Relaxed point defects in In4Ga2O9 (Cmcm)

Each is one defect in a periodic cell, named by the atoms that it adds and removes. Nearby atoms may have rearranged, and its site needn't be the most stable one. Unless it was free, the lattice is the bulk crystal's, which may come from another functional.

In in place of one O atom (Ga12In25O53, charge +2, atomic moments summing to 0.8 μB), loosely relaxed in r2SCAN:
90
Lattice="-10.1207 0 0 -5.0604 -8.767 0 0 0 12.2764" pbc="T T T"
In -5.048 -2.933 0.012
In -6.763 -0.01 0.01
In -6.778 -5.842 0.069
In -10.099 -0.011 0.077
O -11.964 -6.686 0.7
O -3.313 -4.102 0.7
O -5.012 -0.965 0.949
O -10.135 -3.912 1.008
O -8.444 -6.848 1.062
O -4.923 -6.755 1.125
O -6.752 -3.878 1.072
O -8.402 -0.987 1.078
O -1.713 -0.988 1.058
In -13.286 -5.722 2.021
O -11.896 -8.727 2.989
O -10.215 -6.069 3.027
O -6.97 -5.741 3.039
O -5.081 -3.013 2.973
O -1.934 -2.893 3.039
In -5.018 -0.945 3.045
O -10.146 -0.247 3.031
Ga -8.505 -6.812 3.052
In -10.191 -3.934 3.089
Ga -6.766 -3.867 3.082
Ga -8.415 -0.996 3.084
Ga -1.72 -1.039 3.053
O -8.271 -8.671 3.153
In -5.359 -6.992 3.192
O -8.363 -2.874 3.18
Ga -11.745 -6.987 3.53
Ga -3.504 -3.753 3.521
O -8.472 -6.767 5.077
O -6.674 -3.891 5.06
O -1.667 -1.014 5.077
O -8.405 -0.893 5.073
O -5.014 -6.794 5.178
O -10.197 -3.933 5.168
O -5.083 -0.981 5.159
O -11.82 -6.822 5.329
O -3.395 -3.881 5.324
In -8.402 -8.748 6.047
In -8.406 -2.912 5.986
In -6.806 -5.828 6.161
In -0.01 -0.014 6.183
In -3.379 -5.852 6.317
In -10.067 -5.814 6.313
In -5.1 -2.861 6.303
In -1.684 -2.871 6.293
In -6.764 -0.047 6.304
O -10.073 -7.824 7.139
O -5.099 -4.88 7.144
O -10.034 -1.955 7.116
O -13.524 -7.787 7.244
O -6.764 -7.791 7.166
O -11.829 -4.865 7.228
O -8.388 -4.772 7.188
O -6.823 -1.984 7.224
O -3.381 -1.858 7.224
O -10.064 -5.717 9.041
O -5.091 -8.636 9.136
Ga -11.718 -4.806 9.126
O -1.78 -2.929 9.071
O -5.054 -2.749 9.136
O -6.852 -0.076 9.134
Ga -13.513 -7.855 9.173
In -10.084 -7.804 9.212
Ga -6.737 -7.793 9.213
O -6.913 -5.949 9.165
Ga -8.421 -4.86 9.222
In -5.163 -4.835 9.181
In -10.073 -1.941 9.214
Ga -6.746 -1.944 9.248
Ga -3.354 -1.919 9.209
O -13.369 -5.898 9.29
O -8.285 -3.002 9.327
O -3.209 -0.054 9.356
O -11.591 -4.757 11.027
O -13.543 -7.919 11.132
O -8.419 -4.892 11.223
O -5.17 -4.889 11.24
O -3.36 -1.993 11.19
O -6.71 -1.936 11.223
O -10.128 -7.781 11.289
O -6.652 -7.752 11.282
O -10.094 -1.927 11.307
In -13.385 -5.826 11.491
In -11.791 -2.906 12.231
In -8.393 -2.928 12.227
In -3.323 -0.009 12.176
In -10.081 -5.835 12.255

In in place of one O atom (Ga12In25O53, charge +4, atomic moments summing to 0.7 μB), loosely relaxed in r2SCAN:
90
Lattice="-10.1207 0 0 -5.0604 -8.767 0 0 0 12.2764" pbc="T T T"
In -8.42 -2.943 0.018
In -1.706 -2.944 0.022
In -6.775 -0.023 0.004
In -3.348 -0.021 0.005
In -10.119 -5.853 0.107
In -10.123 -0.141 0.092
O -6.686 -3.987 0.84
O -3.435 -3.982 0.876
O -5.063 -1.043 0.932
O -11.907 -6.801 1.014
O -8.333 -6.8 1.013
O -10.123 -3.885 1.035
O -8.393 -1.03 1.082
O -1.732 -1.029 1.081
In -5.068 -5.138 1.459
O -10.124 -0.207 2.846
O -10.123 -6.038 2.944
O -11.921 -8.709 3.043
O -8.331 -8.708 3.04
Ga -11.831 -6.839 3.013
Ga -8.414 -6.836 3.011
O -6.712 -5.774 3.014
O -3.416 -5.788 3.014
O -5.066 -3.277 2.964
O -8.258 -2.9 3.046
O -1.861 -2.897 3.048
In -5.066 -1.056 3
In -10.121 -3.928 3.098
Ga -8.395 -1.017 3.078
Ga -1.735 -1.015 3.079
Ga -6.789 -3.904 3.399
Ga -3.332 -3.91 3.364
In -5.069 -7.07 3.463
O -11.863 -6.763 4.99
O -8.376 -6.76 4.989
O -5.061 -1.071 5.072
O -8.493 -0.948 5.06
O -1.631 -0.943 5.057
O -10.119 -3.887 5.165
O -6.735 -3.9 5.241
O -3.389 -3.9 5.214
O -5.063 -6.841 5.418
In -11.821 -8.762 6.038
In -8.422 -8.76 6.037
In -10.121 -5.857 6.096
In -13.431 -5.855 6.247
In -8.426 -2.896 6.218
In -1.698 -2.899 6.205
In -6.81 -5.856 6.259
In -5.058 -2.89 6.281
In -10.121 -0.019 6.366
O -10.119 -7.816 7.03
O -13.4 -7.788 7.232
O -6.841 -7.789 7.235
O -11.798 -4.882 7.193
O -8.446 -4.884 7.197
O -5.055 -4.876 7.193
O -10.125 -1.974 7.165
O -6.734 -1.886 7.214
O -3.383 -1.888 7.21
O -5.06 -8.626 9.07
O -10.121 -5.749 9.094
Ga -11.739 -4.853 9.14
Ga -8.501 -4.853 9.141
O -8.308 -2.996 9.122
O -1.812 -2.996 9.124
Ga -13.485 -7.838 9.183
In -10.119 -7.809 9.172
Ga -6.755 -7.837 9.188
In -5.053 -4.906 9.219
Ga -6.772 -1.933 9.187
Ga -3.348 -1.934 9.186
O -5.06 -2.798 9.342
In -10.12 -1.965 9.261
O -6.863 -0.062 9.295
O -3.254 -0.065 9.295
O -13.311 -5.944 9.402
O -6.921 -5.937 9.398
O -11.613 -4.784 11.14
O -8.634 -4.785 11.135
O -6.835 -1.939 11.175
O -3.29 -1.943 11.178
O -13.611 -7.895 11.268
O -6.633 -7.891 11.265
O -10.12 -7.765 11.318
O -5.05 -5.068 11.332
O -10.122 -1.977 11.317
In -13.212 -5.896 11.781
In -7.028 -5.89 11.774
In -5.062 -2.819 11.938
